Relaxed structures: amorphous Ga60Ge20Sn20 oxide

A learned potential made each cell by melting and quenching, and DFT then relaxed it at 0 K.

A cell of the glass, with its volume free (Ga22Ge7O61Sn7), relaxed in r2SCAN+rVV10:
97
Lattice="10.4697 0 0 0 10.4697 0 0 0 10.4697" pbc="T T T"
Sn 1.476 8.588 0.025
O 5.073 5.561 0.192
O 3.453 2.654 0.296
Ga 4.879 7.489 0.265
Ga 6.177 0.146 0.379
O 0.429 6.844 0.366
Ga 5.01 3.643 0.501
O 10.072 4.423 0.656
O 4.998 9.277 0.746
Ga 8.89 10.43 0.729
O 2.406 5.027 0.94
Ga 2.921 1.025 0.983
O 6.465 2.596 0.983
O 9.426 1.74 1.133
Sn 8.23 3.499 1.11
O 10.394 9.49 1.07
O 2.414 9.01 1.72
O 7.355 0.022 1.841
O 1.435 1.119 2.041
Sn 0.807 5.435 2.05
O 4.487 7.233 2.124
O 4.292 0.749 2.189
Ga 3.628 5.644 2.3
O 4.537 3.964 2.526
Ga 4.145 9.154 2.534
Ge 10.419 1.986 2.655
O 7.43 4.777 2.682
Ga 0.936 9.825 2.735
O 1.01 3.479 2.933
O 9.698 5.927 3.113
O 8.985 3.014 3.186
Ga 4.254 2.125 3.384
O 2.221 5.91 3.44
O 0.532 8.14 3.547
O 10.058 0.481 3.636
Ga 7.165 9.871 3.578
Ga 6.025 4.225 3.728
O 8.406 8.588 3.66
O 5.453 9.223 3.907
O 2.447 9.92 4.028
Ge 8.781 4.589 4.134
O 5.89 2.355 4.169
Ge 9.46 7.382 4.229
O 3.077 2.411 4.696
Ga 1.452 3.465 4.794
Ga 1.749 8.371 4.941
O 7.674 0.575 4.956
O 5.247 5.452 4.952
O 8.238 6.179 4.951
O 7.38 3.941 5.208
O 10.211 4.347 5.257
Ga 2.408 0.736 5.473
O 0.828 1.803 5.474
O 3.403 7.705 5.45
Ge 7.095 2.171 5.571
Ga 4.985 8.809 5.746
Sn 9.697 0.544 5.825
Ga 3.638 5.866 5.777
O 0.017 7.183 5.787
O 4.165 0.052 5.881
O 2.139 4.817 5.946
Ga 6.743 6.003 6.046
O 0.906 9.627 6.116
O 6.502 7.822 6.298
O 8.624 2.177 6.587
Ga 0.472 5.484 6.605
O 8.836 9.411 6.892
O 6.007 2.014 7.018
Ga 10.413 8.408 7.397
O 4.228 6.23 7.526
O 2.635 1.175 7.551
Sn 4.567 0.685 7.734
O 7.162 5.354 7.678
O 10.338 1.032 7.807
O 5.497 9.444 7.774
O 1.255 6.844 7.862
O 10.083 4.608 8.083
Sn 7.336 8.643 8.12
Ga 9.714 2.738 8.207
Ge 2.817 6.267 8.549
O 9.068 7.465 8.525
Ge 1.352 0.736 8.741
Ga 6.688 2.479 8.729
O 2.422 4.604 8.711
O 0.762 9.384 8.807
O 5.558 3.853 9.107
Ge 6.313 5.52 9.216
O 8.328 2.697 9.423
O 6.267 7.356 9.39
O 5.463 1.204 9.465
O 0.886 2.33 9.555
Sn 9.579 5.851 9.621
O 3.133 7.497 9.813
O 7.704 9.993 9.771
O 2.534 0.046 9.964
Ga 2.021 3.655 10.159
O 7.779 5.246 10.31

A cell of the glass, with its volume free (Ga22Ge7O63Sn8), relaxed in r2SCAN+rVV10:
100
Lattice="10.846 0 0 0 10.846 0 0 0 10.846" pbc="T T T"
O 2.664 6.806 0.096
O 10.613 8.489 0.107
Ga 6.042 2.079 0.232
O 10.544 2.767 0.152
O 0.002 5.5 0.249
O 2.581 4.045 0.308
O 5.153 5.42 0.418
O 8.257 7.035 0.938
Sn 1.486 8.225 0.909
O 5.051 8.22 1.106
O 9.358 0.256 1.309
Ge 3.919 4.604 1.296
Sn 5.921 10.04 1.485
Ga 10.433 1.77 1.58
O 4.788 3.03 1.66
O 6.325 1.163 1.969
O 2.114 9.677 2.043
Ga 10.755 5.441 2.067
O 1.018 6.956 2.435
O 3.686 5.796 2.609
O 7.485 9.252 2.607
Ga 8.024 7.36 2.743
O 0.971 1.199 2.821
Ga 4.663 7.579 2.92
O 9.898 2.834 3.016
Ga 8.805 10.445 3.013
O 1.202 4.456 3.121
O 9.242 5.673 3.072
O 4.843 9.568 3.142
Ge 5.68 2.488 3.177
O 7.203 3.492 3.268
O 6.291 6.686 3.307
Ge 1.124 10.314 3.332
O 10.366 9.682 3.51
Sn 2.137 6.083 3.982
O 8.159 0.894 4.136
Sn 0.774 2.797 4.162
O 4.968 3.936 4.184
Ga 6.469 5.062 4.188
O 3.248 7.741 4.203
Ga 8.563 2.743 4.373
O 5.087 1.424 4.455
O 8.78 7.724 4.478
Ga 5.001 10.491 4.68
Ga 9.559 6.025 4.89
O 1.834 10.265 4.905
O 2.351 2.353 5.143
O 0.548 6.504 5.139
O 10.151 3.262 5.509
O 7.778 5.282 5.457
Ga 3.807 3.346 5.576
O 2.994 5.103 5.618
O 6.612 9.863 5.59
Ga 2.672 8.863 5.681
Ga 8.755 8.779 5.942
Ga 7.48 0.663 5.982
O 7.481 2.495 5.963
O 4.258 9.668 6.149
O 9.028 10.589 6.344
O 5.072 7.111 6.366
O 9.85 5.736 6.848
Ge 5.778 8.646 6.795
O 2.294 7.557 6.915
Ga 3.61 6.212 6.971
O 7.466 7.894 6.983
O 10.31 8.567 6.959
O 4.696 3.006 7.065
Ga 0.475 7.022 7.054
Ga 10.122 3.542 7.394
Sn 7.927 5.918 7.493
Sn 6.55 3.055 7.729
Sn 10.467 10.507 7.714
O 6.152 5.104 7.844
O 1.527 10.079 7.792
O 6.602 0.969 7.851
O 10.48 1.682 7.968
O 8.435 3.92 8.094
O 3.748 0.649 8.39
O 5.615 9.324 8.437
O 0.827 3.846 8.581
O 3.47 5.504 8.691
Ge 5.356 0.158 8.809
O 0.569 6.666 8.895
O 8.433 6.848 9.238
Ge 2.466 10.595 9.18
O 9.396 10.195 9.309
Ga 0.565 2.224 9.531
Ga 5.199 5.108 9.457
O 5.657 7.106 9.517
O 5.737 3.239 9.656
Sn 1.689 5.266 9.816
O 1.503 0.793 10.165
Ga 9.978 6.932 10.234
O 2.949 9.203 10.17
O 7.718 1.57 10.38
Ga 7.191 7.641 10.431
Ga 4.163 7.756 10.359
Ge 8.492 0.043 10.572
O 5.216 0.376 10.604
O 7.265 9.567 10.794

A cell of the glass, with its volume free (Ga22Ge8O63Sn7), relaxed in r2SCAN+rVV10:
100
Lattice="10.6732 0 0 0 10.6732 0 0 0 10.6732" pbc="T T T"
O 2.192 2.972 0.014
O 6.096 0.24 0.057
O 0.003 2.089 0.458
Ge 3.298 7.138 0.51
O 10.209 4.845 0.738
O 2.653 0.536 0.814
O 3.936 8.929 0.866
O 7.335 2.038 1.124
Sn 6.672 6.834 1.05
O 1.749 7.58 1.233
Ga 9.166 1.591 1.287
O 4.689 6.437 1.32
O 8.733 7.306 1.264
O 4.242 3.037 1.382
Ga 6.152 3.412 1.552
Ga 6.821 0.17 1.742
Sn 1.602 9.568 1.706
O 6.386 8.794 1.874
Sn 2.519 2.125 2.036
O 6.837 5.12 2.188
Ga 10.351 4.291 2.494
O 8.479 0.243 2.647
O 1.467 3.756 2.606
Ga 4.741 9.2 2.735
O 9.29 2.811 2.818
Ga 9.649 7.277 2.835
O 10.572 8.972 2.792
O 1.111 0.76 2.873
O 5.489 0.319 3.053
O 2.945 9.444 3.212
O 6.243 3.138 3.449
O 10.183 5.757 3.552
Ge 9.255 9.774 3.719
O 3.235 2.483 3.923
Ge 6.312 4.98 4.022
O 6.171 6.745 4.012
O 8.49 8.235 4.035
Ga 7.999 2.811 4.118
O 2.402 5.387 4.428
Ge 1.945 3.69 4.46
Ga 0.669 1.087 4.651
O 7.946 4.567 4.823
O 4.878 9.093 4.758
Ga 5.885 0.297 4.898
O 0.462 2.864 4.89
O 9.8 0.065 5.089
O 1.469 7.96 5.083
Ga 2.886 9.167 5.052
O 5.086 4.589 5.227
O 7.308 1.595 5.257
Ga 4.436 2.926 5.367
Sn 6.698 7.998 5.399
Ge 1.508 6.333 5.578
O 7.231 9.889 5.635
O 1.789 0.064 5.729
Ga 9.018 5.49 6.032
O 4.726 1.224 6.1
O 0.141 5.445 6.116
O 2.729 3.337 6.153
Ga 8.443 0.649 6.422
O 8.129 7.05 6.509
O 9.422 2.221 6.743
O 3.03 9.069 6.957
O 5.749 7.633 7.162
O 2.317 6.073 7.261
Ge 1.67 10.259 7.457
Ga 2.319 4.182 7.688
O 8.926 4.85 7.784
O 6.237 5.107 7.858
Ga 4.584 1.004 7.999
Ga 4.331 8.331 8
O 0.676 8.793 8.007
Ge 9.592 3.275 8.087
O 8.227 10.581 8.117
O 0.282 0.532 8.319
O 2.736 0.752 8.441
Sn 7.222 6.738 8.392
Ga 1.527 7.231 8.548
O 6.058 1.948 8.568
O 0.681 3.541 8.63
O 4.991 9.951 8.599
O 3.72 3.546 8.692
Ga 6.68 3.754 8.924
O 8.914 7.851 9.198
Sn 9.728 9.678 9.243
O 8.345 2.788 9.31
O 3.192 7.641 9.355
Ga 7.425 1.01 9.537
O 0.442 6.189 9.542
O 6.098 7.754 9.9
Sn 1.342 1.165 9.996
O 7.711 5.727 10.157
Ge 3.879 3.879 10.445
Ga 1.013 4.515 10.376
Ga 9.456 6.385 10.435
Ga 5.296 9.368 10.36
O 5.679 4.103 10.476
O 8.742 0.152 10.63
O 2.795 5.345 10.621
O 0.648 9.899 10.582

A cell of the glass, with its volume free (Ga22Ge7O61Sn7), relaxed in r2SCAN+rVV10:
97
Lattice="10.5156 0 0 0 10.5156 0 0 0 10.5156" pbc="T T T"
Ga 1.686 6.86 0.139
O 8.303 2.459 0.241
O 0.143 5.78 0.259
Ga 9.344 8.514 0.344
O 0.718 8.561 0.523
Sn 5.254 8.525 0.769
O 5.597 3.491 0.917
Ge 4.186 4.569 0.885
O 0.328 0.835 1.143
Ga 8.992 0.977 1.225
O 2.991 1.071 1.181
Ga 1.54 2.3 1.378
O 9.078 4.531 1.536
O 4.793 6.119 1.477
O 8.489 9.739 1.494
O 3.433 8.738 1.706
Sn 7.393 3.466 1.825
O 2.937 3.789 1.834
O 5.637 10.307 1.752
O 9.085 7.333 1.866
Ge 10.206 5.971 1.995
O 1.495 6.633 2.095
O 6.286 7.901 2.554
Sn 3.969 0.04 2.712
O 8.425 1.957 2.778
Ga 7.994 8.53 2.976
Ga 2.115 8.126 3.071
O 1.24 2.554 3.177
O 6.925 4.641 3.42
Sn 5.285 6.375 3.376
O 4.129 1.805 3.737
Ga 3.099 3.35 3.653
O 10.243 5.346 3.72
O 2.417 9.897 3.798
O 4.565 4.6 4.093
O 3.471 7.224 4.097
O 0.376 8.203 4.12
O 8.515 10.043 4.235
Ga 0.341 3.67 4.284
O 8.403 7.448 4.539
Ga 8.41 1.406 4.592
O 4.991 9.901 4.717
O 6.667 2.118 4.775
Ge 6.082 3.863 4.888
O 2.027 4.157 4.947
Ge 10.027 9.481 5.022
O 0.336 0.494 5.138
Ga 10.091 6.674 5.073
O 5.828 7.12 5.177
O 9.476 2.963 5.305
Ga 2.05 0.058 5.576
Sn 4.944 1.203 5.569
Sn 4.218 8.245 5.695
Ga 7.436 6.683 5.994
O 4.843 3.206 6.075
O 7.039 4.752 6.07
Ga 2.522 5.411 6.192
O 1.018 6.413 6.231
O 3.131 1.244 6.373
O 2.408 8.932 6.441
O 8.629 0.964 6.663
O 9.109 6.242 6.7
O 9.913 8.882 6.67
O 3.798 6.571 6.924
Ge 9.521 2.456 7.056
O 5.709 1.23 7.497
O 4.671 9.107 7.468
O 2.793 4.294 7.647
O 0.558 2.102 7.705
Ga 4.266 3.08 7.809
O 6.624 6.646 7.781
Ga 9.028 10.004 7.817
Ga 0.075 6.556 7.9
Ga 7.06 4.583 7.971
O 7.347 9.296 8.038
O 8.435 3.294 8.162
Ge 5.864 10.15 8.211
Ga 2.897 8.624 8.311
O 0.151 4.732 8.435
O 5.321 4.436 8.606
Ga 1.551 3.375 8.682
Ga 4.163 5.982 8.681
O 1.636 7.278 8.798
O 9.303 7.574 9.137
O 3.299 2.393 9.207
Ge 7.619 7.057 9.15
O 2.364 10.181 9.242
O 9.643 10.247 9.524
O 7.833 5.302 9.611
O 4.16 7.675 9.617
O 5.185 10.305 9.823
Ga 3.655 0.807 10.006
Sn 9.523 4.128 10.028
O 3.126 5.273 10.135
Ga 0.846 10.23 10.273
O 0.791 3.113 10.389
O 7.021 7.986 10.47

A cell of the glass, with its volume free (Ga22Ge7O63Sn8), relaxed in r2SCAN+rVV10:
100
Lattice="10.6033 0 0 0 10.6033 0 0 0 10.6033" pbc="T T T"
O 5.267 5.872 0.15
O 8.104 9.842 0.185
Sn 0.196 2.053 0.339
Ge 7.06 5.543 0.253
O 0.777 7.324 0.263
O 0.209 10.533 0.524
O 6.618 1.618 0.929
Ga 4.802 0.953 1.149
O 8.465 6.091 1.135
Ga 0.594 8.86 1.227
O 2.709 5.743 1.311
Sn 4.376 4.48 1.434
O 4.523 8.08 1.477
O 1.354 3.151 1.616
O 6.475 4.343 1.604
O 9.366 2.778 1.668
Ge 8.267 9.504 1.877
O 4.287 2.544 2.021
Ga 7.518 2.805 2.012
O 9.628 8.432 2.177
O 1.732 8.437 2.625
O 7.094 8.389 2.583
O 5.255 0.181 2.788
O 8.508 0.407 2.753
O 2.335 0.547 2.768
O 0.262 5.721 2.769
Ga 1.953 6.567 2.768
Ga 5.386 8.955 2.813
Ga 10.405 3.87 2.893
Sn 9.009 6.561 2.949
Sn 2.539 2.473 3.115
O 3.551 4.509 3.36
O 8.682 4.439 3.641
O 6.879 2.395 3.736
Ga 2.378 9.695 3.819
Ga 5.409 1.383 4.203
O 0.904 3.097 4.177
O 4.161 8.852 4.172
Ge 8.898 0.333 4.482
O 2.562 6.839 4.518
O 10.508 10.264 4.542
O 3.759 2.205 4.708
O 8.823 7.332 4.692
Ga 4.142 4.417 5.121
Sn 7.711 3.503 5.237
O 5.127 6.127 5.24
O 7.611 10.027 5.161
O 9.128 1.929 5.326
Ge 4.101 7.58 5.391
O 2.399 10.081 5.669
O 5.684 3.582 5.762
O 0.148 5.211 5.769
O 5.268 0.578 5.859
Ga 0.724 0.242 6.048
Ga 0.992 3.531 6.063
Ga 1.692 6.29 6.098
O 2.615 4.602 6.186
Ga 3.43 1.134 6.293
O 7.771 5.196 6.318
O 1.598 1.809 6.429
Sn 9.335 6.541 6.432
O 5.422 8.282 6.529
Ga 6.411 9.868 6.507
Ga 6.317 6.403 6.795
O 0.472 7.583 6.805
O 3.092 7.462 6.859
O 7.462 2.479 7.114
O 7.755 7.532 7.333
O 9.984 0.304 7.37
O 10.022 3.37 7.509
Ge 9.105 1.86 7.557
O 3.823 2.599 7.615
Ga 5.695 3.289 7.646
O 3.803 0.064 7.944
O 5.349 5.202 7.948
Ga 3.341 8.889 8.055
O 7.151 10.06 8.221
O 9.736 6.106 8.457
O 1.689 9.164 8.79
O 2.112 5.925 8.927
Sn 0.636 7.405 8.9
Ga 8.017 8.501 8.927
Ge 3.891 1.517 9.025
Ga 9.412 4.417 9.021
O 5.674 1.986 9.085
O 9.789 8.838 9.054
Ga 0.293 10.402 9.149
O 1 1.52 9.228
Ga 4.028 5.739 9.156
O 4.257 7.747 9.226
O 8.827 1.693 9.37
O 7.655 4.477 9.589
Sn 7.094 0.713 9.83
O 6.901 7.519 10.073
O 0.145 4.052 10.231
O 3.502 4.096 10.152
Ga 1.758 4.903 10.523
O 5.459 10.064 10.487
O 3.352 1.133 10.597
Ge 5.32 8.265 10.551

A cell of the glass, with its volume free (Ga22Ge8O63Sn7), relaxed in r2SCAN+rVV10:
100
Lattice="10.5998 0 0 0 10.5998 0 0 0 10.5998" pbc="T T T"
O 4.983 0.429 0.028
O 7.918 3.059 0.262
O 10.279 8.287 0.286
Ga 7.044 4.72 0.477
O 2.757 8.759 0.514
O 1.53 2.806 0.665
O 4.568 2.802 0.674
Ga 3.868 7.17 0.656
Ge 8.951 1.584 0.754
Ga 3.003 3.913 0.905
O 2.713 5.726 0.884
O 0.152 0.447 1.119
Sn 9.328 6.795 1.139
Sn 1.041 9.327 1.144
O 7.562 7.895 1.269
O 7.634 0.612 1.377
O 5.591 5.632 1.356
Ge 4.459 1.177 1.511
O 2.798 0.736 1.95
Ge 1.129 1.673 1.92
O 8.436 5.157 1.888
O 9.868 2.369 2.112
Ga 6.326 7.662 2.562
O 4.485 7.753 2.587
O 3.367 3.705 2.792
Ga 9.505 4.012 2.821
O 5.52 0.959 2.895
Ga 4.823 4.88 2.866
O 9.093 9.774 2.893
Ge 7.546 0.027 3.03
O 0.673 4.511 3.066
O 10.187 7.168 3.071
O 1.092 9.306 3.186
O 6.159 3.762 3.478
O 1.315 1.699 3.721
O 2.222 6.859 3.709
O 6.643 9.255 3.731
Ge 0.758 6.031 3.896
O 6.99 6.69 3.972
Ge 10.052 8.923 4.028
O 7.738 1.319 4.291
Ga 2.551 2.966 4.278
O 8.726 4.15 4.464
O 4.546 5.693 4.498
Sn 3.801 7.773 4.538
Ga 1.711 10.569 4.533
Sn 5.825 2.075 4.61
Ga 7.032 4.96 4.73
O 3.327 9.726 4.951
O 3.908 2.007 5.113
O 9.041 8.012 5.207
O 10.584 10.179 5.241
Ga 7.075 8.15 5.316
Ga 8.562 2.628 5.573
O 0.181 5.692 5.562
O 2.265 4.049 5.742
O 10.416 2.616 5.864
O 5.325 8.062 5.913
O 6.784 3.308 5.968
Ga 3.599 5.249 6.029
O 5.755 0.566 6.126
Ga 9.294 6.483 6.213
O 1.926 0.756 6.323
O 7.52 5.951 6.318
O 2.99 7.012 6.335
Sn 3.84 0.396 6.658
Ga 0.73 3.937 6.807
O 7.713 9.279 6.888
Sn 0.032 0.842 7.026
O 8.617 1.382 7.077
O 4.837 5.299 7.317
Ga 7.066 0.344 7.401
Sn 4.434 7.404 7.769
Ga 6.633 5.207 7.903
O 9.437 7.155 7.951
O 0.896 2.409 8.126
O 8.535 4.253 8.122
O 0.681 5.19 8.132
O 4.099 9.485 8.06
O 10.445 9.769 8.051
O 3.863 1.89 8.218
Ge 8.973 8.868 8.17
O 6.287 7.024 8.492
O 6.66 1.562 8.726
Ga 8.203 2.615 8.958
Ga 9.604 5.528 9.039
Ge 2.262 2.145 9.216
O 3.173 6.857 9.254
Ga 5.215 2.478 9.448
O 6.106 4.161 9.419
O 2.815 3.868 9.516
O 7.928 9.282 9.477
Ga 1.841 5.596 9.634
O 2.25 0.466 9.745
O 9.454 1.457 9.687
Ga 3.77 9.833 9.907
O 8.069 6.121 10.13
Ga 6.865 7.894 10.072
O 5.103 8.325 10.476
O 0.087 5.639 10.557
